Relaxed point defects in Lu2Ta2TiSi4 (P41)

Each is one defect in a periodic cell, named by the atoms that it adds and removes. Nearby atoms may have rearranged, and its site needn't be the most stable one. Unless it was free, the lattice is the bulk crystal's, which may come from another functional.

One Lu vacancy (Lu15Si32Ta16Ti8), relaxed in r2SCAN:
71
Lattice="6.9391 6.9391 0 -6.9391 6.9391 0 0 0 12.7932" pbc="T T T"
Lu 0.068 5.767 0.411
Lu -0.007 12.76 0.404
Si -2.03 3.776 0.806
Si -4.867 7.925 0.833
Si -2.116 10.712 0.763
Si 2.05 7.888 0.874
Ti -0.019 2.434 1.604
Ta -3.412 5.886 1.583
Ta 3.519 5.889 1.599
Ti -0.067 9.378 1.599
Si 1.417 11.34 2.309
Si 1.42 4.417 2.396
Si -1.396 7.265 2.373
Si 5.545 7.268 2.382
Lu -3.484 9.318 2.768
Lu 3.474 9.313 2.776
Ta -1.192 4.669 3.194
Ta -1.201 11.606 3.179
Lu -5.819 6.947 3.607
Lu 1.108 6.959 3.624
Si -3.782 4.903 4.01
Si 3.16 4.905 4.032
Si -0.94 2.059 4.071
Si -0.956 8.998 4.061
Ta 1.056 3.533 4.817
Ti -2.416 6.889 4.802
Ti 4.523 6.89 4.804
Ta 1.052 10.472 4.782
Si -4.397 8.357 5.523
Si 2.543 8.361 5.516
Si -0.328 5.542 5.6
Si -0.331 12.475 5.583
Lu -2.371 3.471 5.979
Lu -2.373 10.408 5.981
Ta -4.666 5.752 6.396
Ta 2.274 5.752 6.407
Lu -0.005 1.109 6.805
Lu -0.001 8.058 6.812
Si 2.045 3.161 7.232
Si 2.039 10.102 7.21
Si -2.051 5.995 7.275
Si 4.887 5.99 7.27
Ti 0.053 4.515 8.023
Ta -3.525 7.994 7.994
Ta 3.403 7.99 7.989
Ti 0.048 11.458 8.005
Si -1.415 2.529 8.709
Si -1.423 9.469 8.723
Si -5.543 6.618 8.79
Si 1.398 6.587 8.805
Lu -3.464 4.566 9.173
Lu 3.476 4.566 9.191
Ta 1.187 2.281 9.613
Ta 1.188 9.206 9.594
Lu -1.104 6.925 10.015
Lu 5.811 6.918 10.03
Si 3.782 8.982 10.407
Si -3.191 9.017 10.457
Si 0.949 11.823 10.465
Si 1.022 4.832 10.552
Ta -1.059 3.414 11.167
Ti -4.515 6.988 11.202
Ti 2.421 7.02 11.189
Ta -1.038 10.346 11.183
Si -2.534 5.524 11.914
Si 4.336 5.486 11.907
Si 0.337 1.415 11.983
Si 0.322 8.331 11.995
Lu 2.373 10.411 12.375
Ta -2.275 8.129 12.778
Ta 4.664 8.13 12.789

One Ti vacancy (Lu16Si32Ta16Ti7), relaxed in r2SCAN:
71
Lattice="6.9391 6.9391 0 -6.9391 6.9391 0 0 0 12.7932" pbc="T T T"
Ta 4.667 8.118 0.004
Lu 0.009 5.825 0.413
Lu 0.003 12.754 0.41
Si -2.036 3.78 0.826
Si -2.039 10.71 0.815
Si -4.886 7.884 0.877
Si 2.055 7.879 0.867
Ti -0.041 2.418 1.613
Ta -3.408 5.876 1.588
Ta 3.542 5.887 1.597
Ti -0.047 9.347 1.611
Si 1.427 4.403 2.303
Si 1.42 11.335 2.315
Si -1.4 7.263 2.39
Si 5.554 7.27 2.392
Lu -3.471 9.311 2.784
Lu 3.471 9.309 2.784
Ta -1.187 4.67 3.21
Ta -1.185 11.602 3.198
Lu -5.816 6.941 3.619
Lu 1.117 6.949 3.612
Si -3.776 4.903 4.016
Si 3.169 4.911 4.011
Si -0.936 2.054 4.087
Si -0.954 8.994 4.077
Ta 1.082 3.537 4.762
Ti -2.394 6.878 4.822
Ti 4.529 6.891 4.788
Ta 1.055 10.465 4.781
Si -4.398 8.37 5.539
Si 2.559 8.363 5.515
Si -0.293 5.532 5.609
Si -0.334 12.471 5.59
Lu -2.376 3.477 5.985
Lu -2.397 10.406 5.992
Ta -4.682 5.754 6.39
Ta 2.286 5.751 6.377
Lu -0.004 1.098 6.825
Lu -0.003 8.071 6.805
Si 1.911 3.213 7.238
Si 2.027 10.106 7.207
Si -2.084 5.979 7.258
Si 4.885 6.007 7.264
Ta -3.527 7.979 7.978
Ta 3.424 8.014 7.992
Ti 0.043 11.462 8.011
Si -1.384 2.593 8.746
Si 1.387 6.6 8.746
Si -1.429 9.491 8.706
Si -5.539 6.614 8.798
Lu -3.499 4.561 9.178
Lu 3.465 4.563 9.16
Ta 1.177 2.263 9.608
Ta 1.192 9.212 9.589
Lu -1.111 6.935 10.005
Lu 5.817 6.925 10.012
Si -3.166 8.96 10.404
Si 3.786 8.966 10.407
Si 0.928 4.869 10.453
Si 0.938 11.822 10.477
Ta -1.038 3.389 11.217
Ti -4.516 6.969 11.227
Ti 2.398 6.973 11.181
Ta -1.069 10.352 11.178
Si -2.533 5.507 11.903
Si 4.392 5.521 11.91
Si 0.336 1.381 11.991
Si 0.323 8.341 11.978
Lu 2.378 3.472 12.365
Lu 2.375 10.401 12.374
Ta -2.273 8.124 12.79

One Ta vacancy (Lu16Si32Ta15Ti8), relaxed in r2SCAN:
71
Lattice="6.9391 6.9391 0 -6.9391 6.9391 0 0 0 12.7932" pbc="T T T"
Ta 4.662 8.126 -0.001
Lu -0.023 5.838 0.413
Lu -0.015 12.774 0.407
Si -2.051 3.776 0.82
Si -2.009 10.789 0.806
Si -4.987 7.849 0.925
Si 2.044 7.893 0.885
Ti -0.069 2.428 1.6
Ta -3.419 5.915 1.555
Ta 3.511 5.897 1.574
Ti -0.062 9.369 1.577
Si 1.408 4.404 2.311
Si 1.425 11.34 2.297
Si -1.411 7.268 2.416
Si 5.521 7.271 2.393
Lu -3.461 9.293 2.74
Lu 3.459 9.317 2.783
Ta -1.195 4.673 3.198
Ta -1.183 11.602 3.192
Lu -5.837 6.945 3.617
Lu 1.107 6.942 3.618
Si -3.773 4.922 3.998
Si 3.158 4.893 3.999
Si -0.954 2.055 4.07
Si -0.956 8.992 4.071
Ta 1.049 3.53 4.781
Ti -2.405 6.905 4.833
Ti 4.519 6.883 4.808
Ta 1.059 10.471 4.774
Si -4.399 8.363 5.505
Si 2.539 8.357 5.512
Si -0.327 5.536 5.598
Si -0.328 12.472 5.591
Lu -2.379 3.473 5.974
Lu -2.373 10.406 5.969
Ta -4.665 5.748 6.393
Ta 2.273 5.748 6.394
Lu 0.002 1.108 6.817
Lu -0.004 8.05 6.822
Si 2.04 3.16 7.206
Si 2.036 10.1 7.207
Si -2.044 5.988 7.288
Si 4.887 5.989 7.272
Ti 0.056 4.516 8.017
Ta -3.512 8.005 7.971
Ta 3.409 7.994 7.986
Ti 0.058 11.469 8.019
Si -1.41 2.537 8.719
Si -1.411 9.476 8.715
Si -5.514 6.615 8.8
Si 1.398 6.607 8.8
Lu -3.466 4.559 9.183
Lu 3.472 4.565 9.171
Ta 1.208 2.266 9.596
Ta 1.192 9.217 9.594
Lu 5.832 6.928 10.006
Lu -1.122 6.951 10.054
Si -3.141 8.978 10.391
Si 3.785 8.962 10.408
Si 0.958 4.875 10.474
Si 0.947 11.828 10.491
Ta -1.042 3.393 11.198
Ti 2.424 6.979 11.221
Ta -1.046 10.342 11.208
Ti -4.501 6.975 11.255
Si -2.572 5.436 11.888
Si 4.4 5.525 11.905
Si 0.328 1.387 11.981
Si 0.385 8.373 11.984
Lu 2.392 3.453 12.383
Lu 2.383 10.39 12.382

One Si vacancy (Lu16Si31Ta16Ti8), relaxed in r2SCAN:
71
Lattice="6.9391 6.9391 0 -6.9391 6.9391 0 0 0 12.7932" pbc="T T T"
Ta -2.282 8.132 -0.001
Lu -0.016 12.749 0.404
Lu -0.009 5.851 0.484
Si -2.025 3.78 0.811
Si -2.066 10.717 0.804
Si -4.89 7.883 0.871
Si 2.053 7.902 0.871
Ti -0.043 2.423 1.604
Ta -3.408 5.88 1.583
Ta 3.511 5.889 1.58
Ti -0.062 9.362 1.615
Si 1.421 4.396 2.325
Si 1.418 11.337 2.311
Si -1.416 7.275 2.413
Si 5.534 7.265 2.383
Lu -3.476 9.311 2.779
Lu 3.475 9.316 2.78
Ta -1.185 4.668 3.206
Ta -1.193 11.606 3.191
Lu -5.827 6.938 3.61
Lu 1.111 6.943 3.625
Si -3.775 4.902 4.012
Si 3.166 4.903 4.015
Si -0.943 2.057 4.073
Si -0.951 8.995 4.079
Ta 1.067 3.527 4.796
Ti -2.41 6.882 4.827
Ti 4.529 6.889 4.811
Ta 1.056 10.471 4.783
Si -4.397 8.352 5.518
Si 2.549 8.364 5.512
Si -0.314 5.532 5.617
Si -0.329 12.473 5.589
Lu -2.362 3.471 5.984
Lu -2.381 10.406 5.982
Ta -4.66 5.744 6.393
Ta 2.279 5.75 6.399
Lu 0.002 1.103 6.809
Lu 0.004 8.07 6.808
Si 2.034 3.155 7.234
Si 2.046 10.109 7.213
Si -2.031 5.987 7.282
Si 4.881 5.986 7.285
Ta -3.521 7.976 7.977
Ta 3.427 8.016 7.972
Ti 0.051 11.455 8.012
Ti 0.094 4.554 8.1
Si -1.393 2.549 8.716
Si -1.435 9.485 8.711
Si -5.532 6.595 8.787
Si 1.423 6.649 8.795
Lu -3.447 4.57 9.185
Lu 3.41 4.579 9.196
Ta 1.184 2.212 9.591
Ta 1.191 9.234 9.599
Lu -1.09 6.94 10.002
Lu 5.82 6.927 9.996
Si -3.184 8.975 10.4
Si 3.805 8.996 10.405
Si 0.943 11.818 10.471
Ta -1.011 3.397 11.181
Ti -4.509 6.957 11.215
Ti 2.411 7.048 11.191
Ta -1.068 10.347 11.177
Si -2.493 5.517 11.894
Si 4.344 5.517 11.895
Si 0.335 1.375 11.975
Si 0.315 8.341 11.987
Lu 2.32 3.465 12.342
Lu 2.384 10.42 12.374
Ta 4.668 8.137 12.777
